Relaxed structures: I-42d AgAlS2(101) on Imma Zn2SnO4(010) [spinel (110)]

3 cells of AgAlS2(101) on 2 of Zn2SnO4(010), with [13-1] along [10-1]; the film is strained by +1.8% and +1.1% in the plane and −1.5% along its normal. The learned potential PET-MAD placed the film on the substrate, for up to three pairs of terminations. DFT then relaxed up to 6 Å on each side of the interface, with the rest of the substrate held and the rest of the film rigid, and the same atoms of each slab alone.

The interface (24 Ag, 24 Al, 128 O, 48 S, 32 Sn and 64 Zn atoms), relaxed in r2SCAN+rVV10:
320
Lattice="5.9844 8.6596 0 -5.9844 8.6596 0 0 0 57.6" pbc="T T F"
O -1.537 4.571 6.992
O 1.538 4.571 6.994
O -4.531 8.418 6.992
O -1.456 8.416 6.993
O 1.453 8.418 6.992
O 4.529 8.416 6.993
O -1.537 13.231 6.992
O 1.538 13.231 6.994
Zn -4.488 6.496 7.23
Zn -1.495 6.494 7.228
Zn 1.496 6.496 7.23
Zn -1.495 15.153 7.228
Zn 0.001 3.574 7.423
Zn -2.993 9.413 7.423
Zn 2.992 9.413 7.423
Zn 0.001 12.234 7.423
Sn 0 0.033 8.383
Sn 0 8.693 8.383
Sn -2.99 12.953 8.383
Sn 2.994 12.953 8.383
O -2.991 6.356 8.542
O 2.993 6.356 8.542
O 0.001 6.633 8.542
O 0.001 15.292 8.542
O -0.001 2.065 8.569
O -0.001 10.725 8.569
O -2.993 10.922 8.57
O 2.991 10.922 8.57
O -1.6 4.269 10.031
O 1.601 4.268 10.03
O -4.593 8.72 10.03
O -1.391 8.72 10.03
O 1.391 8.72 10.03
O 4.593 8.72 10.03
O -1.6 12.928 10.031
O 1.6 12.928 10.03
Zn -1.496 2.165 10.084
Zn 1.496 2.165 10.084
Zn 0 5.482 10.117
Zn -2.992 7.506 10.116
Zn 2.993 7.506 10.116
Zn -1.496 10.824 10.084
Zn 1.496 10.824 10.084
Zn 0 14.142 10.117
O -0.002 2.042 11.509
O -0.002 10.702 11.509
O -2.993 10.947 11.51
O 2.991 10.947 11.51
Sn 0 0 11.589
Sn -2.992 4.33 11.589
Sn 2.992 4.33 11.589
Sn 0 8.66 11.589
O -2.992 6.368 11.695
O 2.992 6.368 11.695
O 0 6.622 11.695
O 0 15.281 11.695
Zn 0 3.108 13.148
O -1.593 4.335 13.148
O 1.593 4.335 13.148
Zn -4.488 6.495 13.148
Zn -1.496 6.495 13.148
Zn 1.496 6.495 13.148
Zn 4.488 6.495 13.148
O -4.585 8.654 13.148
O -1.399 8.654 13.148
O 1.399 8.654 13.148
O 4.585 8.654 13.148
Zn -2.992 9.882 13.148
Zn 2.992 9.882 13.148
Zn 0 11.768 13.148
O -1.593 12.995 13.148
O 1.593 12.995 13.148
O -2.992 6.368 14.602
O 2.992 6.368 14.602
O 0 6.622 14.602
O 0 15.281 14.602
Sn 0 0 14.707
Sn -2.992 4.33 14.707
Sn 2.992 4.33 14.707
Sn 0 8.66 14.707
O 0 2.038 14.813
O 0 10.698 14.813
O -2.992 10.951 14.813
O 2.992 10.951 14.813
Zn -1.496 2.165 16.266
Zn 1.496 2.165 16.266
O -1.593 4.324 16.266
O 1.593 4.324 16.266
Zn 0 5.552 16.266
Zn -2.992 7.438 16.266
Zn 2.992 7.438 16.266
O -4.585 8.665 16.266
O -1.399 8.665 16.266
O 1.399 8.665 16.266
O 4.585 8.665 16.266
Zn -1.496 10.825 16.266
Zn 1.496 10.825 16.266
O -1.593 12.984 16.266
O 1.593 12.984 16.266
Zn 0 14.211 16.266
O 0 2.038 17.72
O 0 10.698 17.72
O -2.992 10.951 17.72
O 2.992 10.951 17.72
Sn 0 0 17.825
Sn -2.992 4.33 17.825
Sn 2.992 4.33 17.825
Sn 0 8.66 17.825
O -2.992 6.368 17.931
O 2.992 6.368 17.931
O 0 6.622 17.931
O 0 15.281 17.931
Zn 0 3.108 19.384
O -1.593 4.335 19.384
O 1.593 4.335 19.384
Zn -4.488 6.495 19.384
Zn -1.496 6.495 19.384
Zn 1.496 6.495 19.384
Zn 4.488 6.495 19.384
O -4.585 8.654 19.384
O -1.399 8.654 19.384
O 1.399 8.654 19.384
O 4.585 8.654 19.384
Zn -2.992 9.882 19.384
Zn 2.992 9.882 19.384
Zn 0 11.768 19.384
O -1.593 12.995 19.384
O 1.593 12.995 19.384
O -2.992 6.368 20.838
O 2.992 6.368 20.838
O 0 6.622 20.838
O 0 15.281 20.838
Sn 0 0 20.943
Sn -2.992 4.33 20.943
Sn 2.992 4.33 20.943
Sn 0 8.66 20.943
O 0 2.038 21.049
O 0 10.698 21.049
O -2.992 10.951 21.049
O 2.992 10.951 21.049
Zn -1.496 2.165 22.502
Zn 1.496 2.165 22.502
O -1.593 4.324 22.502
O 1.593 4.324 22.502
Zn 0 5.552 22.502
Zn -2.992 7.438 22.502
Zn 2.992 7.438 22.502
O -4.585 8.665 22.502
O -1.399 8.665 22.502
O 1.399 8.665 22.502
O 4.585 8.665 22.502
Zn -1.496 10.825 22.502
Zn 1.496 10.825 22.502
O -1.593 12.984 22.502
O 1.593 12.984 22.502
Zn 0 14.211 22.502
O 0 2.038 23.956
O 0 10.698 23.956
O -2.992 10.951 23.956
O 2.992 10.951 23.956
Sn 0 0 24.061
Sn -2.992 4.33 24.061
Sn 2.992 4.33 24.061
Sn 0 8.66 24.061
O -2.992 6.368 24.167
O 2.992 6.368 24.167
O 0 6.622 24.167
O 0 15.281 24.167
Zn 0.018 3.11 25.628
O -1.601 4.292 25.61
O 1.618 4.325 25.626
Zn -4.487 6.519 25.618
Zn -1.517 6.478 25.6
Zn 1.481 6.489 25.598
O -1.417 8.648 25.592
O -4.599 8.708 25.644
O 4.6 8.681 25.636
Zn 2.96 9.832 25.569
Zn -2.974 9.892 25.616
O 1.549 12.946 25.563
O -1.56 12.989 25.62
Zn -1.475 15.175 25.593
O 1.343 8.658 25.661
Zn -0.021 11.69 25.687
O -3.029 6.27 27.002
O 3.014 6.384 26.967
O -0.021 6.57 27.009
Sn 2.927 12.875 27.101
O 0.016 15.412 27.081
Sn -0.002 0.119 27.206
Sn -0.096 8.592 27.231
O 2.991 10.838 27.245
Sn -2.928 13.005 27.175
O -2.99 10.98 27.273
O -0.05 2.135 27.393
O -0.1 10.632 27.449
Zn -0.15 5.358 28.541
Zn 3.134 7.499 28.531
O 1.384 12.771 28.489
O -1.537 8.582 28.625
Zn 0.175 14.288 28.638
O -1.811 4.29 28.741
O 1.574 4.355 28.657
Zn -3.001 7.396 28.662
O 1.397 8.585 28.738
Zn 1.505 10.66 28.676
Zn 1.48 2.303 28.763
O -4.596 8.84 28.807
O -1.573 13.35 28.784
O 4.676 8.669 28.864
Zn -1.735 10.492 28.853
Zn 4.341 10.826 28.916
O -4.079 6.317 29.845
O 2.513 6.547 30.128
O 2.753 11.121 30.141
O -2.985 11.286 30.125
Sn 2.596 13.118 30.137
Sn 2.994 4.617 30.218
O -0.498 6.139 30.232
Sn 0.69 7.636 30.436
Sn -5.824 8.603 30.397
O -0.279 2.035 30.465
O -0.545 15.562 31.081
O -0.268 9.247 31.164
Al -0.272 2.352 32.23
S -4.472 9.565 32.265
S 1.377 13.019 32.301
Al -0.268 14.627 32.5
S -2.195 13.284 32.718
S 1.54 7.591 32.763
Al -0.449 8.795 32.824
S 3.785 10.167 33.025
S -2.084 7.275 33.225
S 0.332 4.041 33.712
Al 1.941 5.63 33.693
Al 2.047 11.376 33.772
Al -3.93 8.228 33.992
S 0.166 10.267 34.405
S 0.206 15.648 34.425
Ag -1.989 11.585 34.785
Ag -1.468 5.473 34.912
Ag 4.215 8.584 34.941
S 2.517 6.682 35.613
S 2.634 12.559 35.616
S -3.546 9.69 35.659
Ag 0.579 2.873 36.048
Ag 0.718 8.443 36.192
Ag 0.753 14.041 36.376
S -1.272 7.007 37.028
S 4.727 9.928 37.049
S -1.332 12.748 37.011
Al 3.006 5.556 37.466
Al -2.979 8.443 37.466
Al 3.006 11.329 37.466
S 1.154 4.398 38.063
S -4.83 7.284 38.063
S 1.154 10.171 38.063
Al -0.691 5.558 38.672
Al 5.293 8.445 38.672
Al -0.691 11.331 38.672
S -2.401 4.131 39.088
S 3.583 7.017 39.088
S -2.401 9.904 39.088
Ag 1.599 2.65 39.884
Ag 1.599 8.423 39.884
Ag 1.599 14.196 39.884
S -0.244 0.99 40.524
S -0.244 6.763 40.524
S -0.244 12.536 40.524
Ag -2.098 8.414 41.155
Ag 3.887 11.301 41.155
Ag -2.098 14.187 41.155
S 1.896 4.129 41.962
S -4.088 7.016 41.962
S 1.896 9.902 41.962
Al 0.185 5.556 42.38
Al -5.8 8.443 42.38
Al 0.185 11.329 42.38
S -1.667 4.398 42.977
S 4.318 7.284 42.977
S -1.667 10.171 42.977
Al -3.512 5.558 43.585
Al 2.472 8.445 43.585
Al -3.512 11.331 43.585
S 0.762 1.244 44.002
S 0.762 7.017 44.002
S 0.762 12.79 44.002
Ag -1.222 2.65 44.798
Ag -1.222 8.423 44.798
Ag -1.222 14.196 44.798
S -3.065 6.763 45.437
S 2.92 9.649 45.437
S -3.065 12.536 45.437
Ag 1.106 5.562 46.093
Ag -4.879 8.449 46.093
Ag 1.106 11.335 46.093
S -0.864 4.129 46.867
S -0.865 9.902 46.867
S -0.864 15.675 46.867
Al -2.563 5.567 47.281
Al 3.421 8.454 47.281
Al -2.563 11.34 47.281
S 1.562 7.315 47.913
S -4.423 10.201 47.913
S 1.562 13.088 47.913
Al -0.247 2.764 48.609
Al -0.247 8.537 48.609
Al -0.247 14.31 48.609
S -2.075 7.151 48.849
S 3.909 10.038 48.849
S -2.075 12.924 48.849
Ag 1.591 5.248 49.322
Ag -4.394 8.135 49.322
Ag 1.591 11.021 49.322
Ag -1.15 5.399 50.132
Ag 4.835 8.285 50.132
Ag -1.15 11.172 50.132
S 0.251 3.576 50.601
S 0.251 9.349 50.601
S 0.251 15.122 50.601

The strained slab of I-42d AgAlS2(101) alone (24 Ag, 24 Al and 48 S atoms), relaxed in r2SCAN+rVV10:
96
Lattice="5.9844 8.6596 0 -5.9844 8.6596 0 0 0 32" pbc="T T F"
S 1.476 7.045 6.781
S -4.509 9.932 6.781
S 1.476 12.818 6.781
S -2.151 7.243 7.582
S 3.834 10.13 7.582
S -2.151 13.016 7.582
Al -0.127 2.32 7.777
Al -0.128 8.092 7.777
Al -0.128 13.866 7.777
Al 2.09 5.578 8.319
Al -3.894 8.464 8.319
Al 2.09 11.351 8.319
S 0.277 4.22 8.83
S 0.277 9.993 8.83
S 0.277 15.766 8.83
Ag -1.776 5.642 9.512
Ag 4.208 8.528 9.512
Ag -1.776 11.415 9.512
S 2.536 6.728 10.228
S -3.449 9.614 10.228
S 2.536 12.501 10.228
Ag 0.703 2.65 10.803
Ag 0.703 8.423 10.803
Ag 0.703 14.196 10.803
S -1.276 6.997 11.65
S 4.709 9.884 11.65
S -1.276 12.77 11.65
Al 3.005 5.537 12.078
Al -2.979 8.423 12.078
Al 3.005 11.31 12.078
S 1.154 4.378 12.675
S -4.831 7.265 12.675
S 1.154 10.151 12.675
Al -0.692 5.538 13.283
Al 5.292 8.425 13.283
Al -0.692 11.312 13.283
S -2.402 4.111 13.7
S 3.583 6.998 13.7
S -2.402 9.884 13.7
Ag 1.598 2.631 14.496
Ag 1.598 8.404 14.496
Ag 1.598 14.177 14.496
S -0.244 0.97 15.135
S -0.244 6.743 15.135
S -0.244 12.516 15.135
Ag -2.098 8.395 15.767
Ag 3.886 11.281 15.767
Ag -2.098 14.168 15.767
S 1.896 4.109 16.573
S -4.089 6.996 16.573
S 1.896 9.883 16.573
Al 0.184 5.537 16.992
Al -5.801 8.423 16.992
Al 0.184 11.31 16.992
S -1.667 4.378 17.588
S 4.317 7.265 17.588
S -1.667 10.151 17.588
Al -3.513 5.538 18.197
Al 2.471 8.425 18.197
Al -3.513 11.312 18.197
S 0.762 1.224 18.613
S 0.762 6.998 18.613
S 0.762 12.771 18.613
Ag -1.223 2.631 19.41
Ag -1.223 8.404 19.41
Ag -1.223 14.177 19.41
S -3.065 6.743 20.049
S 2.919 9.63 20.049
S -3.065 12.516 20.049
Ag 1.105 5.543 20.705
Ag -4.879 8.429 20.705
Ag 1.105 11.316 20.705
S -0.865 4.11 21.479
S -0.865 9.883 21.479
S -0.865 15.656 21.479
Al -2.564 5.548 21.893
Al 3.42 8.434 21.893
Al -2.564 11.321 21.893
S 1.561 7.295 22.525
S -4.423 10.182 22.525
S 1.561 13.068 22.525
Al -0.248 2.745 23.22
Al -0.248 8.518 23.22
Al -0.248 14.291 23.22
S -2.076 7.132 23.46
S 3.908 10.018 23.46
S -2.076 12.905 23.46
Ag 1.59 5.229 23.933
Ag -4.394 8.115 23.933
Ag 1.59 11.002 23.933
Ag -1.151 5.379 24.744
Ag 4.834 8.266 24.744
Ag -1.15 11.152 24.744
S 0.251 3.557 25.213
S 0.251 9.33 25.213
S 0.251 15.103 25.213

The interface (24 Ag, 24 Al, 128 O, 48 S, 32 Sn and 64 Zn atoms), relaxed in r2SCAN+rVV10:
320
Lattice="5.9844 8.6596 0 -5.9844 8.6596 0 0 0 57.6" pbc="T T F"
O 0.005 2.157 7.107
O -2.989 10.832 7.103
O 0.005 10.817 7.107
O 2.995 10.832 7.103
O -2.99 6.004 7.198
O 2.994 6.004 7.198
O 0.005 6.984 7.201
O 0.005 15.643 7.201
Sn 0.003 0.271 7.345
Sn 0.003 8.931 7.345
Sn -2.991 12.718 7.344
Sn 2.993 12.718 7.344
Zn -4.483 6.497 8.583
Zn -1.492 6.492 8.582
Zn 1.501 6.497 8.583
Zn -1.492 15.152 8.582
Zn 0.001 3.07 8.84
O -1.555 4.306 8.82
O 1.557 4.306 8.819
O -4.546 8.683 8.821
O -1.435 8.682 8.818
O 1.439 8.683 8.821
O 4.549 8.682 8.818
Zn -2.99 9.918 8.836
Zn 2.995 9.918 8.836
Zn 0.001 11.73 8.84
O -1.555 12.966 8.82
O 1.557 12.965 8.819
O -2.993 6.412 10.136
O 2.991 6.412 10.136
O -0.001 6.577 10.136
O -0.001 15.237 10.136
Sn -2.991 4.396 10.36
Sn 2.993 4.396 10.36
Sn 0 8.593 10.359
Sn 0 17.253 10.359
O 0 1.984 10.474
O 0 10.644 10.474
O -2.991 11.004 10.472
O 2.993 11.004 10.472
Zn -1.494 2.166 11.891
O -1.589 4.352 11.9
O 1.59 4.351 11.9
Zn 0.001 5.582 11.859
Zn -2.992 7.408 11.86
Zn 2.993 7.408 11.86
O -4.582 8.638 11.9
O -1.402 8.639 11.9
O 1.402 8.638 11.9
O 4.583 8.639 11.9
Zn -4.486 10.823 11.89
Zn -1.494 10.826 11.891
Zn 1.499 10.823 11.89
O -1.589 13.012 11.9
O 1.59 13.01 11.9
Zn 0.001 14.241 11.859
O 0 2.038 13.342
O 0 10.698 13.342
O -2.992 10.951 13.342
O 2.992 10.951 13.342
Sn 0 0 13.448
Sn -2.992 4.33 13.448
Sn 2.992 4.33 13.448
Sn 0 8.66 13.448
O -2.992 6.368 13.554
O 2.992 6.368 13.554
O 0 6.622 13.554
O 0 15.281 13.554
Zn 0 3.108 15.007
O -1.593 4.335 15.007
O 1.593 4.335 15.007
Zn -4.488 6.495 15.007
Zn -1.496 6.495 15.007
Zn 1.496 6.495 15.007
Zn 4.488 6.495 15.007
O -4.585 8.654 15.007
O -1.399 8.654 15.007
O 1.399 8.654 15.007
O 4.585 8.654 15.007
Zn -2.992 9.882 15.007
Zn 2.992 9.882 15.007
Zn 0 11.768 15.007
O -1.593 12.995 15.007
O 1.593 12.995 15.007
O -2.992 6.368 16.46
O 2.992 6.368 16.46
O 0 6.622 16.46
O 0 15.281 16.46
Sn 0 0 16.566
Sn -2.992 4.33 16.566
Sn 2.992 4.33 16.566
Sn 0 8.66 16.566
O 0 2.038 16.671
O 0 10.698 16.671
O -2.992 10.951 16.671
O 2.992 10.951 16.671
Zn -1.496 2.165 18.125
Zn 1.496 2.165 18.125
O -1.593 4.324 18.125
O 1.593 4.324 18.125
Zn 0 5.552 18.125
Zn -2.992 7.438 18.125
Zn 2.992 7.438 18.125
O -4.585 8.665 18.125
O -1.399 8.665 18.125
O 1.399 8.665 18.125
O 4.585 8.665 18.125
Zn -1.496 10.825 18.125
Zn 1.496 10.825 18.125
O -1.593 12.984 18.125
O 1.593 12.984 18.125
Zn 0 14.211 18.125
O 0 2.038 19.578
O 0 10.698 19.578
O -2.992 10.951 19.578
O 2.992 10.951 19.578
Sn 0 0 19.684
Sn -2.992 4.33 19.684
Sn 2.992 4.33 19.684
Sn 0 8.66 19.684
O -2.992 6.368 19.789
O 2.992 6.368 19.789
O 0 6.622 19.789
O 0 15.281 19.789
Zn 0 3.108 21.243
O -1.593 4.335 21.243
O 1.593 4.335 21.243
Zn -4.488 6.495 21.243
Zn -1.496 6.495 21.243
Zn 1.496 6.495 21.243
Zn 4.488 6.495 21.243
O -4.585 8.654 21.243
O -1.399 8.654 21.243
O 1.399 8.654 21.243
O 4.585 8.654 21.243
Zn -2.992 9.882 21.243
Zn 2.992 9.882 21.243
Zn 0 11.768 21.243
O -1.593 12.995 21.243
O 1.593 12.995 21.243
O -2.992 6.368 22.696
O 2.992 6.368 22.696
O 0 6.622 22.696
O 0 15.281 22.696
Sn 0 0 22.802
Sn -2.992 4.33 22.802
Sn 2.992 4.33 22.802
Sn 0 8.66 22.802
O 0 2.038 22.907
O 0 10.698 22.907
O -2.992 10.951 22.907
O 2.992 10.951 22.907
Zn -1.496 2.165 24.361
Zn 1.496 2.165 24.361
O -1.593 4.324 24.361
O 1.593 4.324 24.361
Zn 0 5.552 24.361
Zn -2.992 7.438 24.361
Zn 2.992 7.438 24.361
O -4.585 8.665 24.361
O -1.399 8.665 24.361
O 1.399 8.665 24.361
O 4.585 8.665 24.361
Zn -1.496 10.825 24.361
Zn 1.496 10.825 24.361
O -1.593 12.984 24.361
O 1.593 12.984 24.361
Zn 0 14.211 24.361
O -0.013 2.058 25.821
O 0.003 10.703 25.776
O -2.989 10.941 25.805
O 3.009 10.948 25.849
Sn -2.98 4.317 25.934
Sn 0.011 8.667 25.905
Sn 5.959 8.688 25.935
Sn -2.988 12.967 25.935
O -3.001 6.349 25.966
O 3.009 6.35 26.025
O 0.003 6.622 25.982
O -0.049 15.304 26.006
Zn -1.517 6.517 27.384
Zn 1.513 6.461 27.386
O -1.382 8.622 27.433
O 1.438 8.633 27.411
Zn -2.991 9.811 27.409
Zn 0.014 11.804 27.398
O 1.592 13.007 27.438
Zn 1.423 15.142 27.358
Zn -0.017 3.138 27.472
O 1.619 4.318 27.488
Zn 4.47 6.497 27.473
O -4.631 8.659 27.47
O 4.571 8.662 27.549
Zn 2.984 9.904 27.53
O -1.601 12.994 27.533
O -1.617 4.378 27.566
O -3.117 6.463 28.722
O 0.07 6.584 28.789
O -0.086 15.274 28.94
O 3.059 6.289 28.989
Sn 0.063 8.6 29.028
O -0.012 10.668 28.971
O -0.071 2.042 29.138
Sn -3.086 4.48 29.122
O -2.981 10.906 29.077
Sn -2.968 12.936 29.128
Sn -0.003 17.295 29.115
O 3.095 11.083 29.236
Zn 0.049 5.228 30.109
Zn -3.037 7.785 30.078
O 1.565 8.876 30.296
Zn -1.477 10.556 30.296
O 1.541 4.172 30.444
Zn 2.856 7.55 30.373
O -1.408 8.614 30.401
Zn 1.4 10.879 30.427
O 1.404 12.842 30.371
Zn -0.074 14.009 30.447
O -4.545 8.852 30.451
Zn -4.479 10.823 30.503
Zn 4.483 10.768 30.525
O -1.817 5.216 30.664
O 4.524 8.765 30.794
O -1.605 12.618 30.917
S -0.507 3.271 32.244
S 0.352 15.386 32.253
Al -1.858 5.082 32.414
S 0.12 10.434 32.404
Al 4.675 8.195 32.483
Al -1.631 11.92 32.58
S 2.567 7.231 32.779
S -3.347 10.402 32.854
Al 0.669 8.446 33.381
S 2.43 12.742 33.392
S -0.993 6.849 33.647
Al 0.689 2.316 33.861
Al 0.74 14.045 33.977
S 5.11 9.409 34.318
S -1.178 12.969 34.475
Ag -2.789 8.459 34.572
Ag 2.589 5.615 34.739
Ag 3.139 10.909 35.014
S 1.151 9.359 35.449
S 1.062 3.728 35.551
S -4.57 6.741 35.619
Ag -0.776 5.63 35.942
Ag -0.588 11.073 36.135
Ag 5.415 8.003 36.48
S 3.297 6.794 36.937
S -2.64 9.71 36.897
S -2.581 3.976 36.959
Al 1.675 2.51 37.374
Al 1.675 8.283 37.374
Al 1.675 14.056 37.374
S -0.177 1.351 37.971
S -0.177 7.124 37.971
S -0.177 12.898 37.971
Al -2.022 8.285 38.58
Al 3.962 11.171 38.58
Al -2.022 14.058 38.58
S 2.252 3.971 38.996
S -3.732 6.857 38.996
S 2.252 9.744 38.996
Ag 0.268 5.377 39.793
Ag 0.268 11.15 39.793
Ag 0.268 16.923 39.793
S -1.575 3.716 40.431
S 4.41 6.603 40.431
S -1.575 9.489 40.431
Ag -3.429 5.368 41.063
Ag 2.556 8.254 41.063
Ag -3.429 11.141 41.063
S 0.565 1.083 41.87
S 0.565 6.856 41.87
S 0.565 12.629 41.87
Al -1.146 2.51 42.288
Al -1.146 8.283 42.288
Al -1.146 14.056 42.288
S -2.998 7.124 42.885
S 2.987 10.011 42.885
S -2.998 12.898 42.885
Al 1.141 5.398 43.493
Al -4.843 8.285 43.493
Al 1.141 11.171 43.493
S -0.569 3.971 43.91
S -0.569 9.744 43.91
S -0.569 15.517 43.91
Ag -2.553 5.377 44.706
Ag 3.431 8.263 44.706
Ag -2.553 11.15 44.706
S 1.589 6.603 45.345
S -4.396 9.489 45.345
S 1.589 12.376 45.345
Ag -0.225 2.516 46.001
Ag -0.225 8.289 46.001
Ag -0.225 14.062 46.001
S -2.196 6.856 46.775
S 3.789 9.743 46.775
S -2.195 12.629 46.775
Al 2.09 5.407 47.189
Al -3.894 8.294 47.189
Al 2.09 11.18 47.189
S 0.231 4.268 47.821
S 0.231 10.041 47.821
S 0.231 15.814 47.821
Al -1.578 5.491 48.517
Al 4.406 8.377 48.517
Al -1.578 11.264 48.517
S 2.578 6.992 48.757
S -3.406 9.878 48.757
S 2.578 12.765 48.757
Ag 0.26 2.202 49.23
Ag 0.26 7.975 49.23
Ag 0.26 13.748 49.23
Ag 3.504 5.239 50.04
Ag -2.481 8.126 50.04
Ag 3.504 11.012 50.04
S -1.08 6.303 50.509
S 4.905 9.189 50.509
S -1.08 12.076 50.509
